Relaxed point defects in BaZn2Sb2 (Pnma)

Each is one defect in a periodic cell, named by the atoms that it adds and removes. Nearby atoms may have rearranged, and its site needn't be the most stable one. Unless it was free, the lattice is the bulk crystal's, which may come from another functional.

One interstitial Ba atom (Ba13Sb24Zn24, charge +1, atomic moments summing to 0.5 μB), loosely relaxed in r2SCAN+rVV10:
61
Lattice="-10.5227 0 0 0 0 -11.5771 0 -13.485 0" pbc="T T T"
Sb -1.402 -3.35 -11.377
Zn -3.912 -3.352 -11.304
Sb -1.423 -12.295 -11.188
Sb -1.426 -7.911 -11.183
Zn -4.086 -12.155 -11.146
Zn -4.095 -8.105 -11.144
Zn -0.42 -10.104 -10.149
Ba -6.604 -3.368 -10.147
Zn -1.56 -5.646 -9.914
Zn -1.437 -1.081 -9.911
Sb -4.499 -5.802 -9.797
Sb -4.457 -0.969 -9.798
Sb -4.976 -10.137 -9.679
Ba -7.934 -12.386 -9.511
Ba -7.937 -7.915 -9.505
Ba -9.538 -3.451 -9.41
Ba -2.693 -12.228 -7.788
Ba -2.726 -8.036 -7.798
Ba -2.806 -3.381 -7.719
Sb -10.235 -10.166 -7.625
Sb -0.003 -5.835 -7.564
Sb -10.483 -1.034 -7.562
Zn -5.736 -5.653 -7.35
Zn -5.712 -1.106 -7.357
Zn -5.824 -10.124 -7.155
Sb -6.975 -3.388 -6.598
Sb -6.814 -12.412 -6.278
Zn -9.483 -12.349 -6.299
Zn -9.49 -7.969 -6.294
Sb -6.817 -7.841 -6.272
Zn -9.683 -3.434 -6.21
Sb -3.735 -5.646 -5.36
Sb -3.733 -1.127 -5.366
Sb -3.651 -10.131 -5.324
Zn -0.967 -10.116 -5.175
Zn -1.062 -5.626 -5.113
Zn -1.061 -1.129 -5.124
Zn -4.827 -3.385 -4.576
Zn -4.708 -12.362 -4.461
Zn -4.711 -7.902 -4.449
Sb -0.183 -12.38 -3.869
Sb -0.179 -7.844 -3.858
Ba -7.75 -5.608 -3.785
Sb -0.237 -3.37 -3.782
Ba -7.764 -1.159 -3.775
Ba -7.799 -10.133 -3.74
Ba -2.454 -10.103 -2.09
Ba -2.579 -5.711 -2.088
Ba -2.571 -1.003 -2.095
Sb -5.408 -3.371 -1.968
Sb -5.416 -12.244 -1.948
Sb -5.417 -7.977 -1.941
Zn -9.831 -12.446 -1.353
Zn -9.623 -3.4 -1.376
Zn -9.837 -7.835 -1.342
Zn -6.044 -5.76 -0.729
Zn -6.053 -0.979 -0.738
Zn -6.24 -10.112 -0.517
Sb -8.867 -10.142 -0.438
Sb -8.671 -5.66 -0.384
Sb -8.684 -1.141 -0.37

One interstitial Zn atom (Ba12Sb24Zn25, charge +2), loosely relaxed in r2SCAN+rVV10:
61
Lattice="-10.5227 0 0 0 0 -11.5771 0 -13.485 0" pbc="T T T"
Sb -1.534 -12.337 -11.173
Sb -1.539 -3.344 -11.158
Zn -4.288 -12.387 -11.061
Sb -1.598 -7.851 -11.126
Zn -4.251 -7.913 -11.019
Zn -4.277 -3.453 -11.042
Zn -2.72 -1.094 -10.376
Zn -0.533 -10.048 -10.102
Zn -0.535 -5.647 -10.115
Zn -0.222 -1.081 -10.111
Sb -4.973 -10.176 -9.696
Sb -4.976 -5.667 -9.696
Sb -5.123 -1.207 -9.588
Ba -7.938 -12.316 -9.471
Ba -7.916 -7.903 -9.512
Ba -7.957 -3.484 -9.468
Ba -2.682 -7.878 -7.813
Ba -2.646 -12.298 -7.727
Ba -2.637 -3.458 -7.739
Sb -10.233 -10.128 -7.621
Sb -10.247 -5.64 -7.625
Sb -10.192 -1.144 -7.59
Zn -5.77 -10.082 -7.159
Zn -5.771 -5.596 -7.163
Zn -5.824 -1.09 -7.017
Zn -9.487 -12.355 -6.298
Zn -9.484 -7.872 -6.329
Zn -9.486 -3.411 -6.299
Sb -6.829 -12.305 -6.182
Sb -6.827 -7.841 -6.224
Sb -6.83 -3.372 -6.187
Sb -3.682 -1.146 -5.364
Sb -3.693 -10.112 -5.315
Sb -3.697 -5.657 -5.32
Zn -1.028 -10.081 -5.204
Zn -1.034 -5.633 -5.21
Zn -1.012 -1.112 -5.224
Zn -4.7 -12.379 -4.385
Zn -4.773 -7.887 -4.36
Zn -4.705 -3.398 -4.376
Sb -0.295 -12.343 -3.903
Sb -0.261 -7.846 -3.907
Sb -0.292 -3.361 -3.907
Ba -7.871 -10.073 -3.718
Ba -7.852 -5.625 -3.723
Ba -7.858 -1.102 -3.746
Ba -2.572 -1.103 -2.213
Ba -2.613 -10.062 -2.054
Ba -2.606 -5.611 -2.058
Sb -5.559 -12.309 -1.87
Sb -5.554 -3.348 -1.857
Sb -5.599 -7.826 -1.829
Zn -9.9 -12.406 -1.43
Zn -10.029 -7.888 -1.379
Zn -9.908 -3.357 -1.429
Zn -6.202 -1.084 -0.572
Zn -6.341 -10.083 -0.517
Zn -6.35 -5.583 -0.509
Sb -9.019 -10.136 -0.395
Sb -9.028 -5.635 -0.413
Sb -8.867 -1.143 -0.408

One interstitial Zn atom (Ba12Sb24Zn25, charge +1, atomic moments summing to 0.4 μB), loosely relaxed in r2SCAN+rVV10:
61
Lattice="-10.5227 0 0 0 0 -11.5771 0 -13.485 0" pbc="T T T"
Sb -1.548 -12.342 -11.161
Sb -1.558 -3.362 -11.175
Sb -1.595 -7.848 -11.127
Zn -4.272 -12.389 -11.034
Zn -4.25 -7.887 -11.014
Zn -4.275 -3.397 -11.03
Zn -0.555 -10.065 -10.123
Zn -0.556 -5.63 -10.13
Zn -2.736 -1.113 -10.149
Zn -0.292 -1.104 -10.044
Sb -4.978 -10.152 -9.706
Sb -4.977 -5.639 -9.695
Sb -5.244 -1.164 -9.666
Ba -7.966 -12.334 -9.474
Ba -7.908 -7.888 -9.513
Ba -7.977 -3.455 -9.468
Ba -2.686 -7.872 -7.82
Ba -2.61 -3.396 -7.756
Ba -2.608 -12.341 -7.745
Sb -10.237 -10.108 -7.634
Sb -10.238 -5.644 -7.635
Sb -10.101 -1.137 -7.558
Zn -5.763 -10.097 -7.171
Zn -5.773 -5.609 -7.164
Zn -5.803 -1.104 -7.056
Zn -9.461 -12.321 -6.294
Zn -9.478 -7.869 -6.328
Zn -9.461 -3.428 -6.286
Sb -6.808 -12.318 -6.184
Sb -6.82 -7.858 -6.226
Sb -6.808 -3.383 -6.182
Sb -3.666 -1.137 -5.368
Sb -3.685 -10.099 -5.322
Sb -3.684 -5.647 -5.327
Zn -1.026 -10.081 -5.211
Zn -1.025 -5.651 -5.212
Zn -0.992 -1.125 -5.237
Zn -4.683 -12.369 -4.386
Zn -4.762 -7.875 -4.359
Zn -4.688 -3.389 -4.379
Sb -0.286 -12.341 -3.917
Sb -0.249 -7.859 -3.898
Sb -0.29 -3.379 -3.912
Ba -7.855 -1.115 -3.769
Ba -7.843 -10.097 -3.722
Ba -7.835 -5.621 -3.723
Ba -2.561 -1.105 -2.164
Ba -2.605 -10.07 -2.053
Ba -2.613 -5.617 -2.061
Sb -5.539 -12.334 -1.869
Sb -5.546 -3.358 -1.864
Sb -5.599 -7.846 -1.83
Zn -9.946 -12.389 -1.433
Zn -10.018 -7.878 -1.372
Zn -9.933 -3.363 -1.434
Zn -6.306 -1.107 -0.622
Zn -6.336 -10.117 -0.526
Zn -6.332 -5.589 -0.513
Sb -9.016 -10.136 -0.406
Sb -9.012 -5.625 -0.409
Sb -8.95 -1.134 -0.433

Sb in place of one Ba atom (Ba11Sb25Zn24, charge +1), relaxed in r2SCAN+rVV10:
60
Lattice="-10.5227 0 0 0 0 -11.5771 0 -13.485 0" pbc="T T T"
Sb -1.598 -12.293 -11.151
Sb -1.628 -3.313 -11.153
Zn -4.267 -12.237 -11.102
Sb -1.523 -7.823 -11.14
Zn -4.305 -3.384 -11.079
Zn -4.181 -7.842 -11.029
Zn -0.551 -5.555 -10.193
Zn -0.606 -1.068 -10.214
Zn -0.484 -10.094 -10.148
Sb -4.933 -1.018 -9.782
Sb -4.971 -10.057 -9.717
Sb -4.986 -5.611 -9.707
Ba -7.961 -7.988 -9.531
Ba -7.939 -3.471 -9.513
Sb -7.666 -13.378 -9.156
Ba -2.678 -7.854 -7.853
Ba -2.685 -3.406 -7.852
Ba -2.681 -12.279 -7.843
Sb -10.26 -5.583 -7.66
Sb -10.186 -1.096 -7.715
Sb -10.312 -10.081 -7.604
Zn -5.82 -10.044 -7.221
Zn -5.807 -5.591 -7.182
Zn -5.746 -1.13 -7.15
Zn -9.553 -12.298 -6.388
Sb -6.889 -12.311 -6.41
Zn -9.491 -3.331 -6.353
Zn -9.533 -7.825 -6.342
Sb -6.873 -7.815 -6.236
Sb -6.817 -3.332 -6.218
Sb -3.688 -5.66 -5.35
Sb -3.616 -1.151 -5.39
Sb -3.778 -10.096 -5.331
Zn -1.113 -10.065 -5.219
Zn -1.024 -5.615 -5.226
Zn -0.943 -1.1 -5.217
Zn -4.632 -12.399 -4.426
Zn -4.82 -7.862 -4.355
Zn -4.667 -3.404 -4.405
Sb -0.293 -12.319 -3.916
Sb -0.283 -7.848 -3.912
Sb -0.248 -3.35 -3.904
Ba -7.874 -1.066 -3.76
Ba -7.87 -10.113 -3.728
Ba -7.856 -5.603 -3.732
Ba -2.573 -5.6 -2.06
Ba -2.609 -1.068 -2.053
Sb -5.582 -12.341 -1.96
Ba -2.59 -10.037 -2.044
Sb -5.572 -3.382 -1.922
Sb -5.589 -7.871 -1.823
Zn -9.997 -12.392 -1.406
Zn -9.948 -7.948 -1.409
Zn -9.91 -3.339 -1.363
Zn -6.254 -1.11 -0.674
Zn -6.33 -10.181 -0.491
Zn -6.319 -5.621 -0.537
Sb -8.968 -10.2 -0.388
Sb -8.985 -5.652 -0.445
Sb -8.908 -1.067 -0.347

Sb in place of one Ba atom (Ba11Sb25Zn24, charge -1), loosely relaxed in r2SCAN+rVV10:
60
Lattice="-10.5227 0 0 0 0 -11.5771 0 -13.485 0" pbc="T T T"
Sb -1.552 -12.403 -11.159
Sb -1.537 -3.382 -11.158
Zn -4.192 -12.535 -11.11
Zn -4.28 -7.874 -11.053
Sb -1.599 -7.884 -11.145
Zn -4.196 -3.433 -11.023
Zn -0.599 -10.143 -10.173
Zn -0.556 -5.635 -10.18
Zn -0.474 -1.128 -10.174
Sb -4.809 -10.275 -9.791
Sb -4.971 -5.671 -9.675
Sb -4.923 -1.227 -9.711
Ba -7.979 -7.834 -9.459
Ba -7.953 -3.28 -9.504
Sb -7.557 -11.251 -9.191
Ba -2.672 -3.397 -7.852
Ba -2.691 -12.434 -7.832
Ba -2.707 -7.872 -7.841
Sb -10.397 -10.146 -7.628
Sb -10.275 -5.656 -7.647
Sb -10.313 -1.169 -7.628
Zn -5.785 -10.033 -7.218
Zn -5.825 -5.616 -7.164
Zn -5.819 -1.153 -7.227
Zn -9.481 -12.393 -6.499
Sb -6.838 -12.368 -6.4
Zn -9.524 -3.395 -6.359
Zn -9.537 -7.931 -6.347
Sb -6.854 -7.862 -6.208
Sb -6.854 -3.382 -6.214
Sb -3.692 -10.116 -5.323
Sb -3.674 -5.639 -5.343
Sb -3.739 -1.156 -5.329
Zn -1.058 -10.116 -5.153
Zn -1.009 -5.657 -5.198
Zn -1.072 -1.156 -5.219
Zn -4.722 -12.363 -4.428
Zn -4.715 -7.874 -4.387
Zn -4.743 -3.414 -4.365
Sb -0.22 -12.374 -3.939
Sb -0.27 -3.388 -3.908
Sb -0.224 -7.889 -3.846
Ba -7.847 -10.16 -3.739
Ba -7.852 -5.608 -3.703
Ba -7.854 -1.107 -3.737
Ba -2.62 -10.128 -2.013
Ba -2.583 -5.601 -2.041
Ba -2.564 -1.136 -2.048
Sb -5.564 -12.358 -1.921
Sb -5.573 -7.825 -1.885
Sb -5.555 -3.334 -1.845
Zn -9.979 -12.398 -1.392
Zn -9.916 -3.339 -1.399
Zn -9.896 -7.932 -1.302
Zn -6.227 -10.115 -0.616
Zn -6.29 -5.582 -0.509
Zn -6.303 -1.058 -0.46
Sb -8.95 -5.61 -0.401
Sb -8.928 -1.103 -0.386
Sb -8.887 -10.224 -0.301

Sb in place of one Ba atom (Ba11Sb25Zn24, charge -3), relaxed in r2SCAN+rVV10:
60
Lattice="-10.5227 0 0 0 0 -11.5771 0 -13.485 0" pbc="T T T"
Sb -1.514 -7.768 -11.164
Sb -1.541 -3.374 -11.156
Zn -4.177 -7.707 -11.103
Zn -4.345 -12.328 -10.963
Sb -1.633 -12.347 -11.025
Zn -4.205 -3.4 -11.009
Zn -0.696 -10.058 -10.074
Zn -0.482 -5.565 -10.144
Zn -0.544 -1.12 -10.122
Sb -4.609 -9.953 -9.765
Sb -7.736 -11.789 -9.737
Sb -4.915 -1.202 -9.665
Sb -4.956 -5.626 -9.63
Ba -7.984 -8.002 -9.52
Ba -7.951 -3.254 -9.461
Zn -6.377 -10.329 -7.808
Ba -2.702 -7.849 -7.787
Ba -2.699 -3.379 -7.822
Zn -9.186 -12.421 -7.68
Ba -2.795 -12.342 -7.741
Sb -10.237 -5.651 -7.606
Sb -10.427 -1.223 -7.564
Sb -10.465 -10.108 -7.539
Zn -5.756 -1.189 -7.153
Zn -5.903 -5.748 -7.147
Sb -6.834 -12.452 -6.318
Sb -6.836 -8.081 -6.295
Zn -9.502 -7.925 -6.311
Zn -9.492 -3.407 -6.317
Sb -6.82 -3.453 -6.181
Sb -3.609 -10.11 -5.251
Sb -3.679 -5.617 -5.333
Zn -0.993 -5.648 -5.154
Sb -3.681 -1.145 -5.25
Zn -1.024 -1.08 -5.107
Zn -1.005 -10.169 -5.038
Zn -4.72 -7.903 -4.454
Zn -4.746 -12.329 -4.448
Zn -4.713 -3.398 -4.3
Sb -0.131 -12.385 -3.866
Sb -0.233 -3.393 -3.868
Sb -0.166 -7.897 -3.791
Ba -7.798 -10.23 -3.735
Ba -7.782 -5.691 -3.695
Ba -7.825 -1.123 -3.687
Ba -2.594 -5.557 -2.063
Ba -2.595 -1.057 -1.958
Sb -5.54 -12.31 -1.895
Ba -2.56 -10.103 -1.949
Sb -5.523 -7.829 -1.916
Sb -5.572 -3.26 -1.799
Zn -9.893 -3.431 -1.37
Zn -10.156 -12.442 -1.326
Zn -9.895 -7.858 -1.269
Zn -6.171 -10.092 -0.522
Zn -6.168 -5.577 -0.535
Sb -8.909 -10.278 -0.356
Sb -9.016 -1.153 -0.354
Sb -8.814 -5.636 -0.343
Zn -6.438 -0.77 -0.264

Sb in place of one Ba atom (Ba11Sb25Zn24, charge -5), loosely relaxed in r2SCAN+rVV10:
60
Lattice="-10.5227 0 0 0 0 -11.5771 0 -13.485 0" pbc="T T T"
Sb -1.547 -7.803 -11.224
Sb -1.449 -3.371 -11.249
Sb -1.728 -12.322 -11.097
Zn -4.199 -7.796 -11.088
Zn -4.111 -3.511 -11.055
Zn -5.387 -12.4 -10.564
Zn -0.49 -5.597 -10.258
Zn -0.512 -10.117 -10.234
Zn -0.598 -1.066 -10.191
Sb -7.893 -12.128 -9.936
Sb -4.733 -9.995 -9.65
Sb -4.911 -5.665 -9.613
Sb -4.823 -1.354 -9.634
Ba -7.985 -3.292 -9.481
Ba -7.917 -8.218 -9.448
Ba -2.639 -3.428 -7.878
Ba -2.767 -12.401 -7.85
Ba -2.589 -7.846 -7.828
Sb -10.207 -5.688 -7.743
Zn -9.008 -12.51 -7.644
Sb -10.376 -10.211 -7.629
Sb -10.442 -1.201 -7.61
Zn -5.761 -10.101 -7.196
Zn -5.781 -1.156 -7.154
Zn -5.944 -5.572 -7.145
Zn -9.549 -7.946 -6.397
Sb -6.77 -12.374 -6.276
Zn -9.667 -3.426 -6.298
Sb -6.877 -7.859 -6.18
Sb -6.973 -3.337 -6.137
Sb -3.71 -5.606 -5.424
Sb -3.658 -10.154 -5.297
Zn -1.026 -5.488 -5.345
Sb -3.647 -1.173 -5.266
Zn -1 -10.16 -5.198
Zn -0.971 -1.1 -5.127
Zn -4.788 -12.404 -4.373
Zn -4.672 -7.881 -4.436
Zn -4.76 -3.392 -4.377
Sb -0.34 -7.749 -4.013
Sb -0.199 -12.345 -3.862
Ba -7.902 -10.167 -3.758
Sb -0.26 -3.379 -3.798
Ba -7.857 -5.618 -3.637
Ba -7.895 -1.048 -3.57
Ba -2.578 -5.578 -2.142
Ba -2.557 -10.116 -2.017
Ba -2.609 -1.051 -1.958
Sb -5.519 -7.861 -1.921
Sb -5.554 -12.317 -1.83
Sb -5.542 -3.367 -1.831
Zn -9.951 -7.815 -1.541
Zn -10.148 -12.31 -1.278
Zn -9.62 -3.313 -1.314
Zn -6.291 -10.087 -0.503
Sb -9.001 -10.02 -0.524
Zn -6.177 -5.669 -0.467
Zn -6.221 -1.108 -0.446
Sb -8.825 -5.725 -0.335
Sb -8.861 -0.881 -0.161

Sb in place of one Ba atom (Ba11Sb25Zn24, charge -2, atomic moments summing to 0.5 μB), loosely relaxed in r2SCAN+rVV10:
60
Lattice="-10.5227 0 0 0 0 -11.5771 0 -13.485 0" pbc="T T T"
Zn -6.656 -0.281 -11.44
Sb -1.595 -3.392 -11.174
Sb -1.654 -7.831 -11.137
Zn -4.257 -3.499 -11.089
Zn -4.193 -12.489 -11.001
Sb -1.568 -12.342 -11.029
Zn -4.323 -7.948 -11.031
Zn -0.558 -5.601 -10.17
Zn -0.581 -10.046 -10.15
Zn -0.534 -1.146 -10.146
Sb -7.576 -11.852 -9.849
Sb -5.061 -10.274 -9.692
Sb -4.882 -1.308 -9.687
Sb -4.987 -5.728 -9.648
Ba -7.946 -8.069 -9.49
Ba -7.886 -3.319 -9.51
Ba -2.682 -7.893 -7.789
Ba -2.645 -3.416 -7.836
Ba -2.685 -12.441 -7.733
Sb -10.225 -5.626 -7.669
Zn -9.008 -12.321 -7.635
Sb -10.415 -10.1 -7.593
Sb -10.328 -1.133 -7.624
Zn -5.696 -1.13 -7.178
Zn -5.691 -10.139 -7.083
Zn -5.886 -5.599 -7.15
Sb -6.755 -12.396 -6.269
Zn -9.52 -7.885 -6.344
Zn -9.493 -3.351 -6.335
Sb -6.839 -7.881 -6.195
Sb -6.835 -3.341 -6.174
Sb -3.663 -5.659 -5.388
Sb -3.66 -1.21 -5.26
Sb -3.645 -10.169 -5.243
Zn -0.994 -10.176 -5.158
Zn -0.99 -5.615 -5.235
Zn -0.98 -1.078 -5.187
Zn -4.694 -7.896 -4.399
Zn -4.727 -12.432 -4.346
Zn -4.698 -3.469 -4.306
Sb -0.192 -12.38 -3.904
Sb -0.263 -7.861 -3.888
Sb -0.255 -3.379 -3.89
Ba -7.92 -10.175 -3.793
Ba -7.856 -5.594 -3.686
Ba -7.825 -1.081 -3.637
Ba -2.61 -5.586 -2.082
Ba -2.538 -10.138 -1.995
Ba -2.593 -1.099 -1.977
Sb -5.527 -7.74 -1.903
Sb -5.534 -12.273 -1.823
Sb -5.587 -3.234 -1.836
Zn -10.114 -12.464 -1.37
Zn -10.013 -7.93 -1.358
Zn -9.956 -3.496 -1.368
Zn -6.295 -9.963 -0.717
Zn -6.233 -5.5 -0.528
Sb -8.973 -10.232 -0.416
Sb -9.059 -1.205 -0.388
Sb -8.92 -5.713 -0.348

Sb in place of one Zn atom (Ba12Sb25Zn23, charge +3), relaxed in r2SCAN+rVV10:
60
Lattice="-10.5227 0 0 0 0 -11.5771 0 -13.485 0" pbc="T T T"
Sb -1.573 -12.324 -11.119
Sb -1.54 -7.823 -11.108
Zn -4.218 -3.423 -11.071
Sb -1.558 -3.37 -11.141
Zn -4.223 -12.381 -11.022
Zn -4.206 -7.866 -11.044
Zn -0.555 -1.093 -10.252
Zn -0.514 -10.085 -10.217
Zn -0.497 -5.581 -10.161
Sb -4.953 -10.127 -9.753
Sb -4.953 -1.168 -9.758
Ba -7.823 -12.402 -9.675
Sb -5.004 -5.645 -9.74
Ba -7.907 -7.859 -9.549
Ba -7.906 -3.418 -9.537
Ba -2.752 -7.847 -7.853
Ba -2.71 -12.382 -7.831
Ba -2.741 -3.419 -7.849
Sb -10.302 -9.95 -7.673
Sb -10.338 -1.327 -7.725
Sb -10.259 -5.63 -7.641
Zn -5.749 -9.941 -7.261
Zn -5.762 -5.516 -7.205
Zn -5.737 -1.083 -7.247
Sb -9.467 -12.392 -6.417
Sb -6.573 -12.243 -6.284
Zn -9.442 -7.77 -6.288
Zn -9.455 -3.453 -6.299
Sb -6.791 -7.757 -6.231
Sb -6.804 -3.282 -6.234
Sb -3.727 -10.146 -5.336
Sb -3.697 -5.659 -5.322
Sb -3.71 -1.184 -5.336
Zn -1.05 -10.107 -5.167
Zn -1.031 -5.658 -5.228
Zn -1.053 -1.195 -5.193
Zn -4.757 -7.902 -4.364
Zn -4.752 -3.429 -4.363
Zn -4.567 -12.42 -4.26
Sb -0.271 -7.873 -3.932
Sb -0.279 -3.4 -3.937
Sb -0.452 -12.367 -3.786
Ba -7.825 -10.068 -3.718
Ba -7.827 -5.568 -3.715
Ba -7.826 -1.097 -3.722
Ba -2.66 -10.057 -1.987
Ba -2.594 -5.594 -2.031
Ba -2.63 -1.128 -1.986
Sb -5.547 -7.827 -1.85
Sb -5.574 -3.357 -1.86
Sb -5.562 -12.336 -1.837
Zn -9.965 -12.418 -1.351
Zn -10.026 -7.915 -1.408
Zn -10.019 -3.437 -1.421
Zn -6.305 -10.065 -0.551
Zn -6.332 -5.6 -0.554
Zn -6.308 -1.128 -0.553
Sb -8.991 -5.667 -0.453
Sb -8.967 -1.197 -0.455
Sb -8.966 -10.142 -0.449

Sb in place of one Zn atom (Ba12Sb25Zn23, charge +1), relaxed in r2SCAN+rVV10:
60
Lattice="-10.5227 0 0 0 0 -11.5771 0 -13.485 0" pbc="T T T"
Sb -1.456 -12.35 -11.225
Sb -1.595 -7.839 -11.19
Sb -1.584 -3.37 -11.18
Zn -4.272 -12.392 -11.097
Zn -4.256 -7.882 -11.064
Zn -4.246 -3.385 -11.063
Zn -0.553 -10.045 -10.203
Zn -0.555 -5.607 -10.2
Zn -0.546 -1.163 -10.185
Sb -4.855 -10.169 -9.692
Sb -4.929 -5.641 -9.693
Sb -4.863 -1.128 -9.679
Ba -7.914 -12.371 -9.498
Ba -7.868 -7.77 -9.406
Ba -7.87 -3.5 -9.39
Ba -2.673 -7.867 -7.863
Ba -2.662 -3.385 -7.856
Ba -2.6 -12.372 -7.786
Sb -10.225 -10.104 -7.697
Sb -10.273 -5.636 -7.669
Sb -10.22 -1.159 -7.68
Zn -5.838 -10.127 -7.2
Zn -5.763 -5.614 -7.153
Zn -5.857 -1.094 -7.189
Zn -9.571 -12.362 -6.34
Zn -9.505 -7.856 -6.346
Zn -9.503 -3.4 -6.334
Sb -6.901 -12.351 -6.185
Sb -6.833 -7.864 -6.202
Sb -6.831 -3.366 -6.191
Sb -3.742 -10.119 -5.385
Sb -3.672 -5.636 -5.363
Sb -3.742 -1.147 -5.388
Zn -1.079 -10.006 -5.344
Zn -1.075 -1.188 -5.337
Zn -1.018 -5.605 -5.233
Zn -4.753 -12.379 -4.393
Zn -4.714 -7.868 -4.404
Zn -4.711 -3.404 -4.398
Sb -0.593 -12.328 -4.087
Sb -0.3 -7.847 -3.925
Sb -0.306 -3.346 -3.922
Ba -7.884 -10.082 -3.705
Ba -7.872 -5.626 -3.719
Ba -7.871 -1.148 -3.696
Ba -2.669 -10.053 -2.105
Ba -2.624 -5.594 -2.075
Ba -2.66 -1.143 -2.103
Sb -5.657 -12.339 -1.873
Sb -5.577 -7.824 -1.899
Sb -5.574 -3.375 -1.894
Sb -9.663 -12.38 -1.49
Zn -10.013 -7.797 -1.417
Zn -10.02 -3.463 -1.416
Zn -6.213 -10.054 -0.505
Zn -6.279 -5.604 -0.518
Zn -6.211 -1.163 -0.497
Sb -8.938 -5.63 -0.407
Sb -8.841 -9.844 -0.261
Sb -8.836 -1.424 -0.248

Ba in place of one Sb atom (Ba13Sb23Zn24, charge +1), relaxed in r2SCAN+rVV10:
60
Lattice="-10.5227 0 0 0 0 -11.5771 0 -13.485 0" pbc="T T T"
Zn -4.592 -12.341 -11.325
Sb -1.797 -12.334 -11.186
Sb -1.541 -7.81 -11.098
Sb -1.53 -3.397 -11.087
Zn -4.237 -7.905 -11
Zn -4.226 -3.302 -10.994
Zn -0.618 -10.147 -10.229
Zn -0.635 -1.048 -10.229
Zn -0.489 -5.608 -10.114
Sb -4.95 -5.621 -9.728
Sb -4.965 -10.121 -9.586
Sb -4.976 -1.091 -9.612
Ba -7.941 -12.39 -9.492
Ba -7.926 -7.917 -9.529
Ba -7.92 -3.377 -9.535
Ba -2.776 -12.369 -7.882
Ba -2.725 -7.866 -7.79
Ba -2.748 -3.383 -7.77
Sb -10.357 -10.094 -7.699
Sb -10.373 -1.164 -7.699
Sb -10.3 -5.626 -7.592
Zn -5.802 -5.628 -7.208
Zn -5.87 -10.208 -7.084
Zn -5.842 -1.038 -7.079
Zn -9.621 -12.372 -6.519
Zn -9.489 -7.856 -6.385
Zn -9.494 -3.387 -6.379
Sb -7.045 -12.374 -6.177
Sb -6.81 -7.865 -6.234
Sb -6.81 -3.376 -6.247
Sb -3.753 -10.127 -5.303
Zn -1.074 -10.064 -5.268
Sb -3.787 -5.619 -5.293
Zn -1.088 -1.169 -5.265
Sb -3.775 -1.084 -5.265
Zn -1.135 -5.615 -5.216
Zn -4.767 -7.89 -4.321
Zn -4.764 -3.357 -4.339
Zn -2.725 -12.341 -4.124
Sb -0.098 -12.369 -3.933
Ba -8.178 -9.901 -3.86
Sb -0.291 -7.797 -3.916
Sb -0.305 -3.424 -3.918
Ba -8.124 -1.331 -3.84
Ba -7.797 -5.618 -3.708
Ba -5.546 -12.284 -3.127
Ba -2.416 -9.962 -1.999
Ba -2.689 -5.608 -2.003
Ba -2.415 -1.232 -1.997
Sb -5.58 -8.034 -1.809
Sb -5.566 -3.266 -1.818
Zn -9.967 -7.883 -1.362
Zn -9.976 -3.404 -1.365
Zn -10.13 -12.388 -1.287
Sb -8.891 -10.194 -0.46
Zn -6.269 -5.656 -0.525
Sb -8.899 -1.102 -0.464
Zn -6.175 -10.327 -0.408
Sb -8.928 -5.646 -0.414
Zn -6.193 -0.925 -0.45

Ba in place of one Sb atom (Ba13Sb23Zn24, charge +3), loosely relaxed in r2SCAN+rVV10:
60
Lattice="-10.5227 0 0 0 0 -11.5771 0 -13.485 0" pbc="T T T"
Zn -4.282 -12.337 -11.17
Sb -1.623 -12.319 -11.168
Zn -4.253 -7.786 -11.064
Sb -1.566 -7.803 -11.104
Sb -1.561 -3.374 -11.101
Zn -4.253 -3.41 -11.024
Zn -0.615 -10.078 -10.107
Zn -0.485 -5.594 -10.136
Zn -0.621 -1.082 -10.132
Sb -4.965 -10.128 -9.811
Sb -4.984 -1.073 -9.806
Sb -5.014 -5.615 -9.675
Ba -8.03 -12.363 -9.515
Ba -7.937 -7.887 -9.526
Ba -7.943 -3.403 -9.532
Ba -2.581 -12.338 -7.902
Ba -2.609 -7.773 -7.867
Ba -2.519 -3.446 -7.841
Sb -10.155 -10.158 -7.629
Sb -10.205 -5.616 -7.62
Sb -10.168 -1.058 -7.645
Zn -5.573 -9.774 -7.37
Zn -5.467 -1.584 -7.383
Zn -5.815 -5.619 -7.151
Zn -9.54 -7.867 -6.354
Zn -9.545 -3.343 -6.365
Sb -6.874 -7.912 -6.17
Sb -6.885 -3.342 -6.164
Zn -9.403 -12.357 -6.057
Ba -6.152 -12.412 -5.626
Sb -3.704 -10.044 -5.434
Sb -3.672 -1.176 -5.416
Zn -1.031 -10.101 -5.324
Sb -3.777 -5.597 -5.348
Zn -1.117 -5.648 -5.261
Zn -0.998 -1.169 -5.309
Zn -4.789 -7.844 -4.359
Zn -4.786 -3.365 -4.347
Zn -3.358 -12.342 -4.028
Sb -0.384 -7.854 -3.935
Sb -0.382 -3.428 -3.942
Sb -0.645 -12.372 -3.832
Ba -7.883 -5.63 -3.719
Ba -8.241 -10.002 -3.637
Ba -8.239 -1.259 -3.605
Sb -5.554 -12.354 -2.125
Ba -2.673 -5.588 -2.047
Ba -2.643 -9.933 -1.946
Sb -5.616 -7.866 -1.851
Ba -2.643 -1.239 -1.935
Sb -5.612 -3.354 -1.84
Zn -10.117 -12.396 -1.37
Zn -10.047 -7.901 -1.389
Zn -10.039 -3.415 -1.403
Zn -6.348 -10.175 -0.63
Zn -6.35 -1.063 -0.634
Zn -6.333 -5.621 -0.515
Sb -9.018 -10.172 -0.39
Sb -9 -5.653 -0.447
Sb -9.022 -1.131 -0.397
